Relaxed surfaces of ZnSb2Ge (I-42d)

Miller indices refer to the conventional cell with roughly a = 6.1 Å, c = 12.1 Å. A slab's termination, or an adsorbate's site, needn't be the most stable one. Unless it was free, the lattice is the bulk crystal's, which may come from another functional.

A (101) slab (6 Ge, 12 Sb and 6 Zn atoms), relaxed in r2SCAN+rVV10 with the first 10 atoms held:
24
Lattice="6.0897 0 0 -3.0448 6.772 0 0 0 29.9184" pbc="T T F"
Zn 3.045 4.034 11.9
Sb 1.551 1.999 12.579
Zn 0 6.735 13.259
Sb -1.522 4.713 13.914
Ge 0 2.665 14.619
Sb 4.539 0.63 15.299
Ge 3.045 5.366 15.979
Sb 1.522 3.318 16.685
Zn 3.045 1.296 17.339
Sb -1.494 6.033 18.019
Sb 1.995 5.362 7.212
Zn 2.591 2.98 8.161
Sb 1.292 0.48 8.356
Ge 0.114 5.436 9.112
Sb -1.483 3.329 9.827
Ge 0.001 1.261 10.551
Sb 1.481 6.045 11.289
Zn -0.064 3.927 18.705
Sb 4.446 1.96 19.422
Ge 3.027 6.739 20.042
Sb 1.682 4.493 20.622
Ge 3.274 2.616 21.789
Zn -0.083 5.793 21.895
Sb 1.227 0.819 22.249

A (110) slab (6 Ge, 12 Sb and 6 Zn atoms), relaxed in r2SCAN+rVV10:
24
Lattice="7.4251 0 0 -2.4306 7.016 0 0 0 25.0858" pbc="T T F"
Sb 2.455 6.183 6.724
Sb -0.105 2.66 7.066
Ge 7.06 0.106 7.66
Zn 2.228 3.776 7.685
Zn 1.511 6.924 9.114
Sb 3.801 2.537 9.35
Ge -1.156 3.506 9.344
Sb -1.036 6.152 9.307
Sb 2.609 6.054 11.358
Zn -2.368 6.993 11.446
Sb 0.063 2.578 11.513
Ge 2.584 3.409 11.542
Ge 1.368 6.917 13.544
Zn -1.153 3.485 13.64
Sb -1.153 6.086 13.573
Sb 3.825 2.546 13.728
Sb 2.586 6.045 15.736
Ge -2.372 7.014 15.742
Sb 0.179 2.644 15.779
Zn 2.727 3.416 15.972
Zn 3.443 0.268 17.401
Ge 5.845 3.614 17.426
Sb -1.32 6.168 18.02
Sb 3.67 2.675 18.362

A (101) slab (12 Ge, 24 Sb and 12 Zn atoms), relaxed in r2SCAN+rVV10 with the first 22 atoms held:
48
Lattice="7.4251 0 0 -2.4306 11.1082 0 0 0 30.5983" pbc="T T F"
Zn 4.928 1.123 11.9
Zn 0 6.677 11.9
Sb 3.684 3.32 12.579
Sb -1.244 8.874 12.579
Zn 1.215 2.792 13.259
Zn 3.713 8.346 13.259
Sb -0.005 5.01 13.914
Sb 2.492 10.564 13.914
Ge 4.928 4.461 14.619
Ge 0 10.015 14.619
Sb 1.21 1.157 15.299
Sb 3.708 6.711 15.299
Ge 6.143 0.576 15.979
Ge 1.215 6.131 15.979
Sb 4.899 2.805 16.685
Sb -0.028 8.359 16.685
Zn 2.431 2.246 17.339
Zn 4.928 7.8 17.339
Sb 1.187 4.443 18.019
Sb 3.684 9.997 18.019
Zn 6.143 3.915 18.699
Zn 1.215 9.469 18.699
Sb 1.595 7.001 7.25
Zn -0.779 7.41 8.348
Sb 5.11 9.554 8.275
Zn 3.386 2.065 8.476
Sb 2.069 4.333 8.582
Ge -0.398 3.104 8.87
Ge 2.689 8.667 9.056
Sb 1.308 10.969 9.829
Sb 6.135 5.425 9.939
Ge -1.273 10.559 10.507
Ge 3.628 5.096 10.633
Sb 0.001 1.752 11.184
Sb 2.444 7.319 11.312
Sb 4.877 6.143 19.28
Sb 2.572 0.662 19.417
Ge 0.072 0.027 20.015
Ge 2.452 5.523 20.059
Sb 6.146 2.195 20.709
Sb 0.961 7.655 20.694
Ge 5.83 7.161 21.502
Ge 3.75 1.355 21.777
Zn 2.737 8.926 21.992
Sb 2.745 3.925 22.175
Sb 5.154 9.664 22.264
Zn -0.177 3.886 22.406
Sb 5.214 5.353 23.391

A (112) slab (6 Ge, 12 Sb and 6 Zn atoms), relaxed in r2SCAN+rVV10 with the first 8 atoms held:
24
Lattice="7.4251 0 0 0 8.6121 0 0 0 22.1895" pbc="T T F"
Sb 2.492 4.286 10.648
Sb 6.205 6.479 10.648
Sb 2.469 0.02 10.681
Sb 6.181 2.133 10.681
Zn 0 0 11.542
Zn 3.713 2.153 11.542
Ge 0 4.306 11.542
Ge 3.713 6.459 11.542
Sb 5.152 0.148 6.893
Sb 1.44 2.005 6.893
Sb 5.265 4.427 7.645
Sb 1.553 6.338 7.645
Zn 2.737 4.002 7.969
Zn 6.45 6.763 7.969
Ge 2.772 0.013 8.051
Ge 6.484 2.14 8.051
Sb 7.167 0.141 14.156
Sb 3.455 2.012 14.156
Sb 7.379 4.231 14.197
Sb 3.666 6.535 14.197
Zn 4.79 4.197 14.433
Zn 1.078 6.568 14.433
Ge 4.804 0.044 15.402
Ge 1.092 2.109 15.402

A (001) slab (12 Ge, 24 Sb and 12 Zn atoms), relaxed in r2SCAN+rVV10 with the first 24 atoms held:
48
Lattice="8.6121 0 0 0 8.6121 0 0 0 30.9145" pbc="T T F"
Zn 2.153 2.153 11.677
Ge 6.459 2.153 11.677
Ge 2.153 6.459 11.677
Zn 6.459 6.459 11.677
Sb 4.286 2.133 13.189
Sb 0.02 2.173 13.189
Sb 8.592 6.439 13.189
Sb 4.326 6.479 13.189
Ge 0 0 14.701
Zn 4.306 0 14.701
Zn 0 4.306 14.701
Ge 4.306 4.306 14.701
Sb 6.439 0.02 16.213
Sb 2.133 4.326 16.213
Sb 6.479 4.286 16.213
Sb 2.173 8.592 16.213
Ge 2.153 2.153 17.726
Zn 6.459 2.153 17.726
Zn 2.153 6.459 17.726
Ge 6.459 6.459 17.726
Sb 8.592 2.133 19.238
Sb 4.326 2.173 19.238
Sb 4.286 6.439 19.238
Sb 0.02 6.479 19.238
Sb 3.612 2.09 6.958
Sb 0.693 2.221 6.959
Sb 5.078 6.365 7.446
Sb 7.838 6.558 7.453
Ge 4.316 0.096 8.61
Zn 0.038 0.28 8.59
Zn 4.267 4.034 8.589
Ge 8.598 4.213 8.613
Sb 2.156 4.329 10.144
Sb 2.148 8.589 10.144
Sb 6.501 0.026 10.156
Sb 6.415 4.279 10.158
Ge 4.227 0.001 20.707
Zn 4.294 4.295 20.803
Ge 8.597 4.333 20.78
Zn 8.588 8.611 20.771
Sb 6.392 0.156 22.279
Sb 2.141 4.582 22.311
Sb 2.102 8.507 22.332
Sb 6.507 4.624 22.444
Ge 5.296 2.437 22.993
Zn 2.809 2.251 23.061
Zn 4.881 6.73 23.264
Ge 2.564 6.557 24.119

A (116) slab (12 Ge, 24 Sb and 12 Zn atoms), relaxed in r2SCAN+rVV10 with the first 16 atoms held:
48
Lattice="8.6121 0 0 0 14.2643 0 0 0 23.8753" pbc="T T F"
Zn 0 6.465 10.792
Ge 4.306 6.465 10.792
Zn 2.153 13.597 10.792
Ge 6.459 13.597 10.792
Sb 6.439 1.942 11.24
Sb 4.326 9.074 11.24
Sb 2.173 1.905 11.257
Sb 8.592 9.038 11.257
Ge 0 2.565 12.618
Zn 4.306 2.565 12.618
Ge 2.153 9.697 12.618
Zn 6.459 9.697 12.618
Sb 4.286 5.138 13.083
Sb 0.02 5.175 13.066
Sb 2.133 12.307 13.066
Sb 6.479 12.27 13.083
Sb 0.06 2.946 7.248
Sb 2.093 10.078 7.248
Sb 4.284 2.801 7.451
Sb 6.482 9.934 7.451
Ge 5.338 0.502 7.725
Ge 5.427 7.634 7.725
Zn 7.865 0.576 7.781
Zn 2.9 7.709 7.781
Ge 2.093 3.156 8.901
Zn 6.595 3.203 8.86
Ge 0.06 10.289 8.901
Zn 4.17 10.335 8.86
Sb 2.126 5.794 9.414
Sb 6.472 5.844 9.396
Sb 0.027 12.926 9.414
Sb 4.293 12.976 9.396
Ge 6.426 5.623 14.495
Zn 2.156 5.732 14.514
Ge 4.339 12.755 14.495
Zn 8.609 12.864 14.514
Sb 4.53 1.109 14.837
Sb 6.235 8.241 14.837
Sb 0.112 1.278 14.988
Sb 2.041 8.411 14.988
Ge 2.441 2.273 15.763
Ge 8.324 9.405 15.763
Zn 6.553 2.414 15.902
Zn 4.212 9.546 15.902
Sb 2.916 4.553 16.824
Sb 7.849 11.685 16.824
Sb 5.812 4.66 16.918
Sb 4.953 11.792 16.918

A (114) slab (10 Ge, 20 Sb and 10 Zn atoms), relaxed in r2SCAN+rVV10 with the first 16 atoms held:
40
Lattice="8.6121 0 0 4.3061 10.5242 0 0 0 25.4407" pbc="T T F"
Ge 4.306 6.953 10.864
Zn 8.612 6.953 10.864
Sb 4.326 9.601 10.852
Sb 8.592 9.568 10.876
Sb 2.173 2.544 12.113
Sb 6.439 2.577 12.09
Zn 6.459 10.454 12.102
Ge 10.765 10.454 12.102
Zn 4.306 3.43 13.339
Ge 8.612 3.43 13.339
Sb 8.632 6.077 13.327
Sb 4.286 6.044 13.351
Ge 6.459 6.93 14.577
Zn 10.765 6.93 14.577
Sb 10.785 9.544 14.588
Sb 6.439 9.578 14.565
Sb 10.518 10.094 6.781
Sb 6.317 10.145 6.968
Zn 11.331 7.859 7.717
Ge 5.221 7.968 7.692
Sb 3.734 2.658 8.003
Zn 8.271 0.003 8.386
Ge 4.203 0.06 8.414
Zn 5.743 3.903 9.029
Sb 7.947 2.504 9.308
Sb 6.444 6.375 9.448
Sb 10.706 6.121 9.6
Ge 1.842 3.46 9.677
Sb 4.216 2.501 15.778
Zn 4.29 10.405 15.846
Sb 8.656 2.527 15.856
Ge 8.657 10.376 15.858
Zn 6.402 3.592 16.563
Sb 10.564 5.73 16.96
Sb 6.358 6.165 17.148
Ge 2.161 3.084 17.428
Ge 3.949 7.19 17.652
Zn 8.654 7.333 17.75
Sb 12.141 9.623 18.323
Sb 9.25 9.748 18.399

A (100) slab (8 Ge, 16 Sb and 8 Zn atoms), relaxed in r2SCAN+rVV10:
32
Lattice="6.0897 0 0 0 12.0978 0 0 0 26.5169" pbc="T T F"
Sb 4.811 11.366 7.096
Sb 0.774 1.345 7.242
Ge 2.894 0.244 8.741
Ge 5.55 3.197 8.807
Zn 5.675 9.632 8.849
Zn 3.815 5.041 9.103
Sb 4.649 7.462 10.01
Sb 1.481 4.335 10.139
Sb 1.608 10.518 10.186
Sb 4.409 1.531 10.485
Ge 0.126 6.034 11.667
Ge 3.143 8.959 11.678
Zn 6.084 12.013 11.655
Zn 2.906 3.047 11.912
Sb 1.634 7.498 13.247
Sb 1.411 1.449 13.27
Sb 4.557 4.547 13.256
Sb 4.578 10.596 13.261
Zn 0.139 9.096 14.605
Ge 5.991 2.91 14.839
Ge 2.919 12.083 14.85
Zn 3.05 5.965 14.862
Sb 4.725 7.58 16.032
Sb 1.437 4.469 16.331
Sb 1.564 10.384 16.377
Sb 4.485 1.413 16.507
Zn 5.32 11.09 17.413
Zn 3.46 3.584 17.668
Ge 3.585 9.246 17.71
Ge 0.15 6.293 17.776
Sb 2.271 7.393 19.275
Sb 4.324 5.317 19.421

A (211) slab (8 Ge, 16 Sb and 8 Zn atoms), relaxed in r2SCAN+rVV10 with the first 12 atoms held:
32
Lattice="7.4251 0 0 -0.0667 11.3708 0 0 0 24.6006" pbc="T T F"
Zn 6.143 5.678 10.461
Sb 3.674 6.482 10.768
Zn 4.928 1.616 11.125
Sb 2.459 2.405 11.47
Ge 3.646 8.925 11.79
Sb 1.153 9.744 12.147
Ge 2.431 4.863 12.454
Sb 7.363 5.697 12.773
Zn 1.215 0.801 13.118
Sb 6.172 1.605 13.425
Zn 7.358 8.109 13.782
Sb 4.89 8.898 14.127
Sb 2.508 4.064 7.34
Ge 5.138 4.381 7.35
Sb 0.877 0.105 7.916
Sb 7.044 7.276 8.511
Zn 3.143 10.759 8.54
Zn 1.907 6.168 8.809
Ge 1.245 2.517 9.112
Sb 6.125 3.208 9.471
Ge 0.035 9.593 9.711
Sb 5.018 10.539 10.218
Ge 6.145 3.981 14.537
Sb 3.604 4.934 14.851
Ge 4.985 11.368 15.114
Zn 3.056 7.514 15.34
Sb 2.596 0.841 15.407
Zn 1.946 3.278 16.012
Sb 0.763 7.996 16.403
Ge 0.918 10.541 16.479
Sb 7 3.427 17.03
Sb 6.377 0.581 17.383

A (213) slab (10 Ge, 20 Sb and 10 Zn atoms), relaxed in r2SCAN+rVV10 with the first 15 atoms held:
40
Lattice="7.4251 0 0 2.4972 13.386 0 0 0 25.2718" pbc="T T F"
Ge 4.928 7.392 10.797
Sb 7.397 11.793 11.1
Ge 8.64 9.47 11.361
Sb 1.187 0.445 11.654
Zn 4.928 11.547 11.925
Sb 4.923 2.531 12.186
Zn 6.143 0.239 12.49
Sb 1.21 4.649 12.761
Ge 2.431 2.317 13.054
Sb 4.899 6.718 13.357
Ge 6.143 4.395 13.618
Sb 8.612 8.756 13.911
Zn 2.431 6.473 14.182
Sb 4.923 10.843 14.443
Zn 6.143 8.55 14.746
Sb 6.255 11.077 6.715
Sb 2.428 12.952 7.497
Zn 6.924 9.141 8.123
Sb 3.75 1.538 8.154
Zn 4.063 11.013 8.164
Ge 7.448 12.592 8.569
Sb 3.902 5.782 9.018
Ge 1.309 1.18 9.101
Sb 7.417 3.419 9.464
Zn 4.783 3.412 9.693
Sb 7.464 7.523 10.016
Zn 1.618 5.323 10.109
Sb 3.706 9.749 10.452
Sb 8.391 12.927 15.015
Ge 2.377 10.684 15.273
Sb 2.456 1.392 15.579
Zn 7.332 1.486 15.925
Sb 6.147 3.849 16.237
Ge 6.071 12.419 16.332
Zn 3.584 3.532 16.369
Sb 2.427 5.754 16.867
Ge 3.775 7.974 16.879
Ge 7.317 6.115 17.036
Sb 6.691 8.575 17.457
Sb 1.962 9.691 17.744

A (102) slab (10 Ge, 20 Sb and 10 Zn atoms), relaxed in r2SCAN+rVV10:
40
Lattice="6.0897 0 0 0 17.1667 0 0 0 22.9037" pbc="T T F"
Sb 1.325 8.584 6.837
Sb 1.433 12.958 6.769
Sb 1.435 4.177 7.024
Sb 1.54 17.16 6.983
Zn 2.655 6.472 7.549
Zn 2.618 10.739 7.544
Ge 2.702 14.937 7.721
Ge 2.816 2.099 7.8
Sb 4.724 10.769 9.128
Ge 0.161 8.594 9.177
Zn 0.283 12.843 9.193
Ge 0.079 4.331 9.313
Sb 4.631 6.479 9.254
Zn 0.15 17.083 9.297
Sb 4.731 14.942 9.368
Sb 4.759 2.085 9.479
Ge 3.237 10.751 11.331
Zn 3.089 6.47 11.368
Sb 1.623 8.628 11.424
Zn 3.089 2.085 11.536
Sb 1.652 4.277 11.452
Sb 1.632 12.861 11.452
Sb 1.623 17.093 11.479
Ge 3.237 14.97 11.573
Sb 4.759 6.47 13.425
Sb 4.731 10.779 13.535
Sb 4.631 2.076 13.65
Ge 0.079 4.224 13.591
Zn 0.15 8.639 13.606
Zn 0.283 12.878 13.71
Ge 0.161 17.127 13.726
Sb 4.724 14.952 13.776
Ge 2.816 6.455 15.103
Ge 2.702 10.784 15.183
Zn 2.655 2.083 15.355
Zn 2.618 14.982 15.36
Sb 1.435 4.377 15.88
Sb 1.54 8.561 15.921
Sb 1.433 12.763 16.135
Sb 1.325 17.137 16.066

A (111) slab (12 Ge, 24 Sb and 12 Zn atoms), relaxed in r2SCAN+rVV10 with the first 20 atoms held:
48
Lattice="8.6121 0 0 -4.3061 12.8413 0 0 0 25.9623" pbc="T T F"
Zn 2.153 2.127 10.709
Ge 6.459 2.127 10.709
Sb -2.133 9.966 11.235
Sb 2.133 9.98 11.197
Zn 0 11.397 11.723
Ge 4.306 11.397 11.723
Sb -0.02 6.395 12.249
Sb 4.326 6.408 12.211
Zn -2.153 7.826 12.737
Ge 2.153 7.826 12.737
Sb 2.133 2.837 13.225
Sb 6.479 2.823 13.263
Zn 0 4.255 13.751
Ge 4.306 4.255 13.751
Sb 0.02 12.107 14.239
Sb 4.286 12.093 14.278
Ge 2.153 0.683 14.766
Zn 6.459 0.683 14.766
Sb -2.173 8.536 15.253
Sb 2.173 8.522 15.292
Sb 1.977 11.507 6.637
Sb -2.259 11.259 6.941
Sb -0.712 7.637 7.846
Zn 1.266 9.33 7.938
Zn 4.119 12.236 7.936
Ge -0.044 12.248 7.962
Ge -2.588 9.327 8.748
Sb 6.323 4.234 9.026
Sb 3.515 8.317 8.959
Sb 2.005 4.352 9.305
Ge -0.203 5.729 9.663
Zn 4.169 5.716 9.693
Sb 0.014 0.702 10.168
Sb 4.278 0.703 10.234
Ge -0.016 9.945 15.759
Zn 4.327 9.998 15.88
Sb -0.165 4.84 16.309
Sb 4.426 5.05 16.314
Zn 2.049 6.12 16.28
Ge -2.086 6.565 17.113
Zn 4.365 2.618 17.238
Sb 2.094 1.378 17.322
Sb 6.632 1.391 17.318
Zn -2.157 11.744 18.148
Ge 0.061 2.922 18.206
Ge 2.329 11.779 18.154
Sb 0.102 10.366 18.357
Sb 4.338 10.253 18.547

A (111) slab (12 Ge, 24 Sb and 12 Zn atoms), relaxed in r2SCAN+rVV10 with the first 20 atoms held:
48
Lattice="8.6121 0 0 -4.3061 12.8413 0 0 0 25.9623" pbc="T T F"
Zn 2.153 2.127 10.709
Ge 6.459 2.127 10.709
Sb -2.133 9.966 11.235
Sb 2.133 9.98 11.197
Zn 0 11.397 11.723
Ge 4.306 11.397 11.723
Sb -0.02 6.395 12.249
Sb 4.326 6.408 12.211
Zn -2.153 7.826 12.737
Ge 2.153 7.826 12.737
Sb 2.133 2.837 13.225
Sb 6.479 2.823 13.263
Zn 0 4.255 13.751
Ge 4.306 4.255 13.751
Sb 0.02 12.107 14.239
Sb 4.286 12.093 14.278
Ge 2.153 0.683 14.766
Zn 6.459 0.683 14.766
Sb -2.173 8.536 15.253
Sb 2.173 8.522 15.292
Sb 1.938 11.441 6.666
Sb -2.305 11.186 7.002
Sb -0.74 7.543 7.888
Zn 1.208 9.267 7.954
Ge -0.076 12.19 7.995
Zn 4.075 12.188 7.966
Ge -2.632 9.221 8.782
Sb 1.894 4.141 8.934
Sb 3.432 8.255 9.027
Sb 6.258 4.261 9.134
Ge -0.157 5.639 9.695
Zn 3.912 5.532 9.784
Sb 0.015 0.702 10.166
Sb 4.269 0.698 10.241
Ge -0.017 9.942 15.771
Zn 4.324 9.992 15.889
Sb -0.154 4.837 16.323
Sb 4.419 5.045 16.326
Zn 2.052 6.131 16.294
Ge -2.085 6.545 17.085
Sb 2.104 1.373 17.323
Sb 6.637 1.394 17.319
Zn 4.369 2.617 17.252
Ge 0.069 2.911 18.21
Zn -2.171 11.746 18.159
Ge 2.321 11.784 18.172
Sb 0.093 10.377 18.367
Sb 4.329 10.257 18.556

A (103) slab (8 Ge, 16 Sb and 8 Zn atoms), relaxed in r2SCAN+rVV10 with the first 12 atoms held:
32
Lattice="6.0897 0 0 -3.0448 10.9558 0 0 0 27.3246" pbc="T T F"
Ge 3.045 4.141 11.343
Sb 1.522 6.269 11.747
Zn 3.045 8.349 12.183
Sb 1.551 10.454 12.604
Zn 0 1.602 13.024
Sb 4.567 3.682 13.46
Ge 0 5.811 13.864
Sb -1.551 7.915 14.285
Ge 0 10.019 14.705
Sb 1.522 1.192 15.109
Zn 3.045 3.272 15.546
Sb 1.551 5.376 15.966
Sb 1.389 7.245 7.267
Ge 1.947 4.788 7.998
Sb 4.37 0.313 8.166
Ge 2.777 9.103 8.418
Zn -0.39 2.364 9.092
Sb 4.397 4.666 9.113
Zn 0.076 6.595 9.57
Sb -1.417 8.714 10.133
Ge 0.017 10.933 10.484
Sb 1.461 2.053 10.895
Zn 3.095 7.442 16.424
Sb 1.49 9.499 16.864
Ge 0.033 0.693 17.291
Sb 4.652 2.856 17.604
Ge 0.083 5.013 18.107
Zn -0.571 9.388 18.612
Sb -1.809 6.815 18.672
Zn 2.616 2.646 19.236
Sb 1.201 0.445 19.633
Sb 2.089 5.156 19.935
